Relaxed structures from a DFT study of interstitial Zn in In4AsP3 (P-43m)

They can include metastable forms and reference structures, such as a clean host or a free molecule. Learned potentials proposed many of the starting structures, and made any amorphous part.

A periodic cell (As6In24P18Zn, charge +2), relaxed in r2SCAN+rVV10:
49
Lattice="-5.9341 -5.9341 5.9341 -5.9341 5.9341 5.9341 -5.9341 0 -11.8683" pbc="T T T"
In -7.471 1.504 -7.454
As -5.896 0.049 -5.977
P -8.931 2.957 -5.956
P -8.859 -3.009 -5.875
As -11.857 -0.033 -5.92
In -10.513 -4.419 -4.422
In -7.435 -1.363 -4.438
In -10.38 1.507 -4.447
P -2.976 -0.02 -2.977
P -11.854 3.011 -3.011
P -11.92 -2.926 -2.94
P -8.922 0.05 -2.945
P -5.915 2.961 -2.943
In -13.353 1.515 -1.617
In -10.32 -1.538 -1.543
In -4.398 -1.515 -1.492
In -7.414 1.503 -1.491
In -10.365 4.412 -1.504
In -7.452 -4.41 -1.369
As -11.863 0.017 0.011
As -5.933 -0.032 -0.011
P -8.855 3.005 -0.023
P -8.921 -2.921 0.057
In -10.357 -4.427 1.531
In -13.369 -1.621 1.492
In -7.401 -1.5 1.545
In -1.544 -1.501 1.481
Zn -13.343 1.482 1.491
In -10.225 1.511 1.496
In -4.439 1.484 1.499
In -7.413 4.425 1.534
P -14.801 0.057 2.923
P -11.917 2.93 2.92
P -5.934 -3 2.991
P -8.869 -0.006 2.992
P -2.974 -0.017 2.969
P -5.919 2.951 2.967
In -7.481 -4.429 4.431
In -10.352 -1.496 4.431
In -4.439 -1.513 4.412
In -7.401 1.495 4.438
P -8.926 -2.976 5.937
P -8.898 2.931 5.92
As -5.968 5.916 5.904
As -11.852 -0.016 5.953
In -7.478 -1.504 7.421
In -10.367 1.514 7.442
P -8.915 0 8.89
In -10.367 -1.5 10.348

A periodic cell (As6In24P18Zn), relaxed in r2SCAN+rVV10:
49
Lattice="-5.9341 -5.9341 5.9341 -5.9341 5.9341 5.9341 -5.9341 0 -11.8683" pbc="T T T"
In -7.455 1.53 -7.434
P -8.919 -2.945 -5.912
As -5.916 0.043 -5.946
P -8.936 2.957 -5.93
In -10.448 -4.425 -4.419
In -7.438 -1.409 -4.426
In -10.408 1.516 -4.415
P -11.904 -2.937 -2.969
P -5.947 -2.945 -2.952
P -8.927 0.039 -2.953
P -11.907 2.966 -2.952
P -2.948 0.04 -2.939
P -5.929 2.956 -2.937
In -10.324 -1.56 -1.531
In -4.437 -1.442 -1.486
In -13.409 1.489 -1.541
In -7.47 1.53 -1.483
In -10.382 4.398 -1.495
In -7.431 -4.449 -1.432
P -8.889 -2.971 0.024
As -11.848 -0.039 -0.021
As -5.96 0.04 0.02
P -8.909 2.99 0.033
In -10.353 -4.422 1.53
In -13.377 -1.572 1.513
In -7.446 -1.476 1.517
In -1.527 -1.485 1.519
Zn -13.371 1.519 1.493
In -10.325 1.5 1.526
In -4.443 1.52 1.52
In -7.456 4.446 1.545
P -5.931 -2.91 2.967
P -14.848 -0.007 2.975
P -8.912 -0.011 3.005
P -2.968 0.037 2.965
P -5.961 2.964 2.98
In -7.416 -4.382 4.426
In -4.438 -1.444 4.43
In -4.453 4.414 4.427
In -10.353 -1.523 4.454
In -7.493 1.546 4.452
As -5.975 0.038 5.93
As -5.953 5.922 5.917
P -8.899 -2.974 5.953
As -11.846 -0.025 5.969
P -8.933 3.019 5.957
In -7.462 -1.475 7.431
In -10.382 1.545 7.452
P -8.951 -0.009 8.896

A periodic cell (As6In24P18Zn, charge +1, atomic moments summing to 0.6 μB), relaxed in r2SCAN+rVV10:
49
Lattice="-5.9341 -5.9341 5.9341 -5.9341 5.9341 5.9341 -5.9341 0 -11.8683" pbc="T T T"
In -7.458 1.509 -7.456
As -5.898 0.038 -5.976
P -8.929 2.944 -5.95
P -8.873 -2.993 -5.891
In -10.484 -4.424 -4.424
In -7.431 -1.383 -4.438
In -10.388 1.499 -4.438
P -11.908 -2.929 -2.955
P -2.962 -0.005 -2.965
P -11.866 2.987 -2.993
P -8.917 0.041 -2.949
P -5.913 2.947 -2.948
In -13.368 1.504 -1.592
In -10.33 -1.535 -1.531
In -4.421 -1.506 -1.507
In -7.428 1.509 -1.488
In -10.352 4.412 -1.52
In -7.445 -4.423 -1.393
P -8.909 -2.94 0.041
As -11.86 -0.005 0.003
As -5.938 -0.012 -0.005
P -8.868 2.999 -0.007
In -10.348 -4.436 1.521
In -13.37 -1.612 1.497
In -7.417 -1.493 1.534
In -1.525 -1.497 1.49
Zn -13.351 1.491 1.493
In -10.254 1.504 1.503
In -4.436 1.486 1.502
In -7.421 4.429 1.536
P -14.806 0.033 2.932
P -11.903 2.942 2.933
P -5.93 -2.967 2.976
P -8.881 -0.011 3
P -2.966 -0.003 2.962
P -5.927 2.949 2.969
In -7.455 -4.418 4.422
In -10.353 -1.512 4.433
In -4.422 -1.505 4.421
In -7.428 1.51 4.446
In -4.431 4.421 4.416
P -8.915 -2.982 5.938
As -5.936 -0.017 5.933
P -8.905 2.968 5.93
As -5.954 5.916 5.9
As -11.845 -0.022 5.955
In -7.471 -1.499 7.418
In -10.365 1.525 7.44
P -8.924 -0.007 8.886

A periodic cell (As12In48P36Zn), relaxed in r2SCAN+rVV10:
97
Lattice="5.9341 11.8683 5.9341 5.9341 5.9341 -11.8683 -5.9341 11.8683 -5.9341" pbc="T T T"
In 1.431 19.303 -16.292
P 2.962 17.783 -14.829
In 4.419 13.363 -13.359
In 1.492 16.257 -13.353
In 4.431 25.243 -13.36
In 4.429 19.295 -13.305
As 5.932 11.857 -11.866
As -0.002 17.783 -11.86
As 5.936 23.733 -11.857
As 5.92 29.639 -11.88
P 2.962 14.805 -11.846
P 2.955 20.766 -11.843
In 4.424 10.359 -10.375
In 1.51 13.347 -10.365
In 7.431 13.369 -10.368
In -1.511 16.291 -10.372
In 4.424 16.267 -10.359
In 1.498 19.289 -10.355
In 4.433 22.225 -10.355
In 7.429 25.233 -10.346
P 5.908 8.902 -8.885
P 2.986 11.858 -8.918
P 8.885 11.884 -8.88
P 0.013 14.833 -8.924
P 5.939 14.822 -8.902
P 2.973 17.785 -8.907
P 0.003 20.758 -8.903
P 5.938 20.754 -8.901
P 2.959 23.714 -8.904
P 5.917 26.676 -8.884
In 1.565 10.304 -7.491
In -1.503 13.358 -7.506
In 4.439 13.355 -7.453
In 1.516 16.278 -7.451
In 4.428 7.409 -7.435
In 7.442 10.346 -7.439
In 7.443 16.279 -7.447
In 4.431 19.292 -7.446
In 1.507 22.213 -7.445
In 7.446 22.219 -7.445
In 4.414 25.219 -7.444
As 0.036 11.817 -5.972
As 0.023 17.81 -5.953
P 2.993 8.868 -5.938
As 5.939 11.853 -5.933
P -2.973 14.838 -5.942
P 2.99 14.828 -5.949
P 8.897 14.827 -5.929
As 5.938 17.78 -5.945
P 2.977 20.759 -5.943
P 8.905 20.755 -5.938
As 5.935 23.721 -5.941
P 2.969 26.688 -5.936
Zn -1.49 13.359 -4.455
In 1.523 7.428 -4.436
In -1.503 10.287 -4.434
In 4.436 10.338 -4.437
In 1.569 13.356 -4.433
In 7.443 13.361 -4.427
In 4.437 16.289 -4.429
In 10.358 16.269 -4.415
In -1.507 16.376 -4.426
In 1.527 19.308 -4.428
In 7.45 19.282 -4.444
In 4.441 22.208 -4.437
P 2.98 5.929 -2.982
P 0.009 8.869 -2.958
P 2.986 11.838 -2.956
P 0.008 14.833 -2.963
P 5.937 14.821 -2.968
P 2.991 17.806 -2.974
P 8.902 17.785 -2.968
P 5.954 20.742 -2.995
P 0 20.751 -2.972
P 2.959 23.707 -2.986
In 1.496 4.442 -1.535
In 4.426 7.436 -1.524
In 1.517 10.334 -1.508
In 4.434 13.367 -1.502
In 1.533 16.312 -1.498
In 7.443 16.282 -1.507
In 4.449 19.302 -1.522
In 1.507 22.207 -1.513
P 2.975 8.879 0.003
As 0.021 11.837 0.015
As 5.937 11.85 -0.002
P 2.978 14.821 0.007
As 5.939 17.792 0.001
P 2.958 20.733 -0.012
In 4.43 10.348 1.503
In 1.52 13.368 1.512
In 7.436 13.366 1.498
In 4.432 16.287 1.508
P 2.971 11.85 2.966
P 5.93 14.814 2.959
P 2.973 17.793 2.967
In 4.424 13.367 4.417

A periodic cell (As12In48P36Zn, charge +2), relaxed in r2SCAN+rVV10:
97
Lattice="5.9341 11.8683 5.9341 5.9341 5.9341 -11.8683 -5.9341 11.8683 -5.9341" pbc="T T T"
In 1.355 19.321 -16.294
In 1.489 16.265 -13.364
In 4.43 25.281 -13.366
In 4.423 19.322 -13.224
P 2.962 8.91 -11.87
As 0.004 11.88 -11.882
P 2.997 14.842 -11.884
As 0.018 17.83 -11.889
As 5.912 23.726 -11.886
As 5.95 11.86 -11.846
P 2.939 20.807 -11.835
In 4.402 10.373 -10.364
In 1.509 13.387 -10.392
In 7.436 13.41 -10.363
In -1.497 16.307 -10.396
In 4.423 16.301 -10.346
In 1.502 19.316 -10.339
In 7.447 19.322 -10.342
In 4.429 22.246 -10.335
P 2.959 5.946 -8.901
P 5.902 8.94 -8.871
P 2.959 11.898 -8.901
P 8.876 11.913 -8.873
P 0.026 14.868 -8.93
P 5.935 14.851 -8.898
P 2.971 17.813 -8.899
P 5.933 20.775 -8.9
P 2.973 23.757 -8.897
P 5.945 26.708 -8.931
In -1.496 13.376 -7.574
In 1.549 10.316 -7.491
In 4.403 7.447 -7.437
In 7.435 10.383 -7.432
In 4.447 13.381 -7.446
In 1.517 16.309 -7.447
In 7.443 16.31 -7.437
In 4.431 19.319 -7.439
In 10.344 19.321 -7.447
In 1.518 22.245 -7.443
In 7.438 22.232 -7.445
In 4.435 25.261 -7.445
P 2.994 14.863 -5.956
As 0.028 17.843 -5.962
P 2.972 2.978 -5.944
P 2.958 8.906 -5.909
As -0.006 11.881 -5.927
As 5.936 11.885 -5.928
P -2.926 14.806 -5.89
P 8.894 14.847 -5.93
As 5.939 17.818 -5.936
P 2.973 20.779 -5.943
In 4.436 22.236 -4.453
In 1.506 7.415 -4.425
In -1.5 10.23 -4.44
In 4.448 10.366 -4.431
Zn -1.481 13.353 -4.444
In 1.641 13.374 -4.435
In 7.447 13.385 -4.423
In 4.453 16.306 -4.43
In 10.341 16.302 -4.422
In -1.509 16.456 -4.425
In 1.517 19.34 -4.428
In 7.441 19.319 -4.43
P 2.998 5.93 -2.966
P 5.939 8.915 -2.963
P -2.928 11.918 -3.007
P -0.045 14.804 -3.007
P 5.939 14.842 -2.97
P 2.959 17.795 -2.992
P -0.001 20.781 -2.973
P 5.914 20.771 -2.967
P 2.952 23.725 -2.997
P 0.023 8.878 -2.946
P 2.997 11.855 -2.947
In 1.488 4.451 -1.541
In -1.5 7.412 -1.509
In 4.425 7.472 -1.511
In 1.516 10.365 -1.506
In 4.452 13.386 -1.502
In 1.538 16.32 -1.485
In 7.443 16.299 -1.514
In 4.425 19.285 -1.515
In 1.506 22.234 -1.52
P 2.971 8.916 0.003
As 0.027 11.85 0.028
As 5.94 11.87 -0.003
P 2.967 14.823 -0.004
As 5.935 17.796 -0.004
P 2.944 20.744 -0.027
In 4.43 10.38 1.507
In 7.441 13.387 1.483
In 4.428 16.297 1.503
In 1.503 19.281 1.496
P 2.967 11.874 2.967
P 5.939 14.826 2.966
P 2.968 17.796 2.962
As 5.905 11.848 5.906

A periodic cell (As12In48P36Zn, charge +1, atomic moments summing to 0.6 μB), relaxed in r2SCAN+rVV10:
97
Lattice="5.9341 11.8683 5.9341 5.9341 5.9341 -11.8683 -5.9341 11.8683 -5.9341" pbc="T T T"
In 1.379 19.317 -16.29
In 4.424 13.358 -13.363
In 1.494 16.275 -13.363
In 4.428 25.268 -13.358
In 4.421 19.317 -13.249
P 2.964 8.904 -11.867
As 0.002 11.873 -11.874
As 5.941 11.861 -11.857
P 2.977 14.832 -11.864
As 0.008 17.81 -11.874
As 5.924 23.731 -11.871
As 5.955 17.783 -11.839
P 2.941 20.796 -11.833
In 4.408 10.376 -10.368
In 1.51 13.375 -10.378
In 7.428 13.396 -10.365
In -1.508 16.311 -10.383
In 7.429 25.227 -10.356
In 4.418 16.29 -10.349
In 1.493 19.307 -10.343
In 7.45 19.319 -10.347
In 4.428 22.245 -10.34
P 2.962 5.937 -8.896
P 5.896 8.928 -8.875
P 2.966 11.882 -8.904
P 8.877 11.905 -8.873
P 5.934 14.842 -8.897
P 0.016 14.856 -8.929
P 2.968 17.805 -8.898
P 8.901 17.8 -8.898
P 5.935 20.772 -8.899
P 2.963 23.743 -8.894
P 5.931 26.698 -8.904
In 1.546 10.323 -7.48
In -1.501 13.375 -7.545
In 4.41 7.436 -7.429
In 7.433 10.371 -7.434
In 4.439 13.375 -7.449
In 1.511 16.298 -7.447
In 7.44 16.3 -7.439
In 4.43 19.313 -7.442
In 10.347 19.318 -7.447
In 1.51 22.235 -7.439
In 7.44 22.232 -7.442
In 4.424 25.249 -7.44
As 0.024 17.836 -5.955
As 11.84 17.78 -5.952
P 2.969 2.971 -5.935
As -0.001 5.929 -5.93
P 2.97 8.896 -5.919
As 0.006 11.861 -5.938
As 5.932 11.874 -5.928
P -2.949 14.822 -5.908
P 8.892 14.841 -5.925
P 2.992 14.854 -5.949
As 5.938 17.806 -5.939
P 2.972 20.773 -5.939
In 1.512 7.426 -4.428
In -1.504 10.255 -4.434
In 4.44 10.356 -4.43
Zn -1.489 13.357 -4.439
In 1.612 13.372 -4.431
In 7.44 13.379 -4.421
In 4.445 16.308 -4.426
In 10.345 16.29 -4.413
In -1.512 16.429 -4.425
In 1.52 19.33 -4.422
In 7.443 19.308 -4.432
In 4.438 22.226 -4.444
P -2.965 5.93 -2.966
P 2.981 5.933 -2.968
P 5.935 8.907 -2.959
P -2.946 11.896 -2.988
P -0.028 14.819 -2.987
P 5.935 14.838 -2.963
P 2.971 17.804 -2.976
P -0.002 20.773 -2.966
P 5.932 20.763 -2.975
P 2.955 23.72 -2.991
P 0.015 8.874 -2.946
P 2.992 11.853 -2.946
In 1.495 4.444 -1.528
In 4.418 7.46 -1.515
In 1.508 10.36 -1.507
In 4.441 13.383 -1.495
In 1.525 16.314 -1.496
In 7.44 16.297 -1.506
In 4.435 19.297 -1.515
In 1.507 22.23 -1.512
P 2.965 8.904 0.003
As 5.937 11.864 0.004
P 2.968 14.83 0.003
P 2.947 20.74 -0.017
In 4.425 10.367 1.507
In 7.436 13.383 1.495
In 4.427 16.296 1.509
P 5.933 14.825 2.968

A periodic cell (As6In24P18Zn, charge +2), relaxed in HSE06:
49
Lattice="-5.9341 -5.9341 5.9341 -5.9341 5.9341 5.9341 -5.9341 0 -11.8683" pbc="T T T"
In -7.473 1.504 -7.455
As -5.905 0.045 -5.972
P -8.925 2.956 -5.952
P -8.865 -2.998 -5.886
As -11.861 -0.022 -5.92
In -10.513 -4.419 -4.426
In -7.436 -1.363 -4.432
In -10.374 1.509 -4.443
P -2.972 -0.014 -2.979
P -11.854 3 -3.005
P -11.915 -2.936 -2.944
P -8.919 0.046 -2.944
P -5.916 2.956 -2.946
In -10.316 -1.546 -1.551
In -13.361 1.509 -1.624
In -4.387 -1.499 -1.483
In -7.415 1.505 -1.49
In -10.375 4.403 -1.494
In -7.447 -4.416 -1.365
P -8.919 -2.931 0.047
As -11.864 0.012 0.005
As -5.932 -0.024 -0.003
P -8.861 2.996 -0.019
In -10.357 -4.427 1.528
In -13.369 -1.624 1.498
In -7.414 -1.5 1.538
In -1.534 -1.503 1.484
Zn -13.347 1.486 1.491
In -10.228 1.506 1.499
In -4.431 1.495 1.505
In -7.418 4.428 1.532
P -14.808 0.052 2.931
P -11.91 2.936 2.928
P -5.937 -2.994 2.979
P -8.872 -0.005 2.993
P -2.969 -0.018 2.964
P -5.923 2.957 2.966
In -7.472 -4.426 4.428
In -10.351 -1.503 4.43
In -4.455 -1.498 4.4
In -7.406 1.504 4.435
P -8.917 -2.976 5.936
P -8.898 2.937 5.926
As -5.966 5.916 5.905
As -11.847 -0.018 5.954
In -7.472 -1.505 7.423
In -10.363 1.514 7.444
P -8.916 -0.007 8.887
In -10.366 -1.504 10.349

A periodic cell (As6In24P18Zn, charge +1, net moment 1 μB), relaxed in HSE06:
49
Lattice="-5.9341 -5.9341 5.9341 -5.9341 5.9341 5.9341 -5.9341 0 -11.8683" pbc="T T T"
In -7.46 1.507 -7.455
As -5.907 0.037 -5.967
P -8.881 -2.979 -5.906
P -8.924 2.948 -5.95
In -10.481 -4.423 -4.43
In -7.435 -1.383 -4.431
In -10.382 1.503 -4.437
P -11.904 -2.942 -2.959
P -2.958 0 -2.97
P -11.867 2.98 -2.991
P -8.915 0.042 -2.949
P -5.917 2.947 -2.949
In -13.375 1.5 -1.6
In -10.322 -1.547 -1.543
In -4.405 -1.49 -1.493
In -7.427 1.51 -1.486
In -10.366 4.401 -1.505
In -7.437 -4.428 -1.391
P -8.906 -2.949 0.033
As -11.857 -0.011 -0.008
As -5.935 -0.007 0.005
P -8.873 2.989 -0.002
In -10.349 -4.432 1.521
In -13.369 -1.612 1.5
In -7.424 -1.495 1.529
In -1.524 -1.5 1.494
Zn -13.353 1.495 1.493
In -10.258 1.502 1.507
In -4.43 1.5 1.506
In -7.424 4.429 1.532
P -14.816 0.026 2.944
P -11.892 2.954 2.945
P -5.933 -2.967 2.967
P -8.883 -0.011 2.996
P -2.965 -0.001 2.957
P -5.931 2.954 2.969
In -7.448 -4.417 4.42
In -10.352 -1.515 4.431
In -4.438 -1.49 4.405
In -7.433 1.515 4.441
In -4.433 4.419 4.415
P -8.907 -2.979 5.934
As -5.94 -0.009 5.935
P -8.903 2.965 5.936
As -5.955 5.914 5.904
As -11.841 -0.023 5.957
In -7.465 -1.502 7.42
In -10.363 1.523 7.443
P -8.923 -0.014 8.884

A periodic cell (As6In24P18Zn), relaxed in HSE06:
49
Lattice="-5.9341 -5.9341 5.9341 -5.9341 5.9341 5.9341 -5.9341 0 -11.8683" pbc="T T T"
In -7.456 1.528 -7.44
P -8.927 -2.934 -5.924
As -5.926 0.039 -5.943
P -8.933 2.957 -5.933
In -10.443 -4.423 -4.419
In -7.447 -1.406 -4.418
In -10.402 1.515 -4.417
P -11.899 -2.943 -2.97
P -11.905 2.961 -2.958
P -5.938 -2.934 -2.944
P -8.923 0.044 -2.947
P -2.947 0.038 -2.949
P -5.931 2.957 -2.942
In -10.323 -1.559 -1.536
In -4.417 -1.441 -1.476
In -13.409 1.494 -1.546
In -7.459 1.531 -1.478
In -10.391 4.387 -1.486
In -7.435 -4.438 -1.429
P -8.895 -2.967 0.022
As -11.85 -0.041 -0.022
As -5.955 0.034 0.025
P -8.905 2.985 0.034
In -10.355 -4.421 1.526
In -13.384 -1.574 1.515
In -7.449 -1.478 1.521
In -1.525 -1.484 1.523
Zn -13.372 1.521 1.496
In -10.324 1.506 1.527
In -4.443 1.526 1.52
In -7.448 4.445 1.54
P -5.943 -2.923 2.963
P -14.855 -0.012 2.988
P -8.914 -0.008 3.003
P -2.971 0.039 2.959
P -5.959 2.967 2.983
In -7.424 -4.391 4.43
In -10.358 -1.519 4.449
In -4.452 -1.442 4.41
In -4.452 4.417 4.427
In -7.485 1.541 4.45
P -8.904 -2.969 5.948
As -5.975 0.031 5.935
As -5.951 5.923 5.921
As -11.848 -0.016 5.965
P -8.921 3.01 5.961
In -7.465 -1.483 7.435
In -10.377 1.545 7.454
P -8.946 -0.01 8.897

A periodic cell (As6In24P18Zn, charge +2), relaxed in DD-RSH-CAM:
49
Lattice="-5.9341 -5.9341 5.9341 -5.9341 5.9341 5.9341 -5.9341 0 -11.8683" pbc="T T T"
In -7.475 1.504 -7.456
As -5.904 0.046 -5.974
P -8.926 2.956 -5.953
P -8.869 -2.995 -5.889
As -11.86 -0.024 -5.92
In -10.514 -4.418 -4.425
In -7.437 -1.361 -4.431
In -10.374 1.51 -4.443
P -2.972 -0.014 -2.979
P -11.854 3.002 -3.008
P -11.918 -2.934 -2.943
P -8.919 0.048 -2.944
P -5.916 2.956 -2.945
In -10.314 -1.547 -1.552
In -13.361 1.511 -1.626
In -4.386 -1.501 -1.484
In -7.415 1.505 -1.49
In -10.374 4.401 -1.494
In -7.449 -4.414 -1.363
As -11.86 0.007 0
As -5.931 -0.026 -0.004
P -8.859 2.998 -0.019
P -8.92 -2.929 0.051
In -10.356 -4.427 1.53
In -13.369 -1.626 1.499
In -7.413 -1.5 1.541
In -1.537 -1.503 1.484
Zn -13.347 1.485 1.49
In -10.226 1.508 1.5
In -4.431 1.494 1.505
In -7.418 4.427 1.533
P -14.812 0.049 2.934
P -11.907 2.94 2.931
P -5.937 -2.995 2.98
P -8.871 -0.005 2.994
P -2.97 -0.019 2.964
P -5.921 2.956 2.966
In -7.475 -4.426 4.427
In -10.35 -1.502 4.429
In -4.454 -1.499 4.398
In -7.405 1.504 4.435
P -8.918 -2.976 5.935
P -8.898 2.935 5.925
As -5.966 5.916 5.904
As -11.847 -0.018 5.955
In -7.474 -1.506 7.422
In -10.363 1.515 7.445
P -8.917 -0.007 8.887
In -10.365 -1.504 10.348

A periodic cell (As6In24P18Zn, charge +1, net moment 1 μB), relaxed in DD-RSH-CAM:
49
Lattice="-5.9341 -5.9341 5.9341 -5.9341 5.9341 5.9341 -5.9341 0 -11.8683" pbc="T T T"
In -7.461 1.508 -7.456
As -5.905 0.037 -5.969
P -8.925 2.947 -5.951
P -8.884 -2.977 -5.908
In -10.483 -4.422 -4.428
In -7.436 -1.381 -4.431
In -10.383 1.504 -4.437
P -11.907 -2.939 -2.959
P -2.956 0 -2.969
P -11.869 2.98 -2.992
P -8.916 0.044 -2.948
P -5.916 2.946 -2.947
In -13.376 1.5 -1.603
In -10.319 -1.55 -1.544
In -4.402 -1.489 -1.493
In -7.428 1.511 -1.485
In -10.365 4.397 -1.506
In -7.438 -4.426 -1.389
P -8.906 -2.948 0.036
As -11.854 -0.014 -0.011
As -5.935 -0.008 0.004
P -8.872 2.991 -0.001
In -10.348 -4.433 1.522
In -13.37 -1.615 1.501
In -7.423 -1.494 1.531
In -1.525 -1.5 1.494
Zn -13.352 1.494 1.492
In -10.254 1.503 1.508
In -4.43 1.499 1.507
In -7.423 4.429 1.535
P -14.818 0.024 2.946
P -11.89 2.956 2.947
P -5.933 -2.967 2.968
P -8.882 -0.012 2.998
P -2.964 -0.001 2.956
P -5.931 2.952 2.969
In -7.448 -4.415 4.42
In -10.35 -1.516 4.432
In -4.438 -1.489 4.403
In -7.433 1.516 4.44
In -4.433 4.418 4.414
P -8.908 -2.981 5.935
As -5.94 -0.009 5.934
P -8.903 2.965 5.936
As -5.955 5.914 5.903
As -11.84 -0.024 5.957
In -7.467 -1.502 7.419
In -10.362 1.525 7.443
P -8.925 -0.015 8.883

A periodic cell (As6In24P18Zn), relaxed in DD-RSH-CAM:
49
Lattice="-5.9341 -5.9341 5.9341 -5.9341 5.9341 5.9341 -5.9341 0 -11.8683" pbc="T T T"
In -7.456 1.529 -7.44
P -8.929 -2.932 -5.925
As -5.923 0.038 -5.946
P -8.935 2.956 -5.934
In -10.447 -4.421 -4.417
In -7.448 -1.403 -4.417
In -10.403 1.516 -4.417
P -11.901 -2.94 -2.971
P -11.908 2.96 -2.958
P -5.936 -2.932 -2.944
P -8.925 0.046 -2.946
P -2.944 0.04 -2.948
P -5.93 2.957 -2.939
In -13.412 1.493 -1.551
In -10.32 -1.565 -1.538
In -4.414 -1.436 -1.475
In -7.461 1.534 -1.478
In -10.39 4.38 -1.488
In -7.434 -4.437 -1.427
P -8.894 -2.969 0.025
As -11.848 -0.042 -0.023
As -5.957 0.035 0.023
P -8.904 2.988 0.036
In -10.354 -4.421 1.528
In -13.385 -1.579 1.516
In -7.449 -1.477 1.521
In -1.526 -1.483 1.523
Zn -13.372 1.521 1.495
In -10.319 1.506 1.529
In -4.443 1.523 1.52
In -7.447 4.445 1.543
P -5.942 -2.92 2.963
P -14.855 -0.012 2.988
P -8.914 -0.01 3.004
P -2.969 0.04 2.959
P -5.96 2.963 2.982
In -7.421 -4.389 4.43
In -4.452 -1.437 4.407
In -7.488 1.542 4.45
In -4.454 4.414 4.425
In -10.355 -1.522 4.451
P -8.903 -2.973 5.949
As -5.976 0.032 5.934
As -5.95 5.922 5.921
As -11.845 -0.018 5.966
P -8.922 3.013 5.961
In -7.467 -1.482 7.433
In -10.376 1.547 7.454
P -8.95 -0.012 8.895
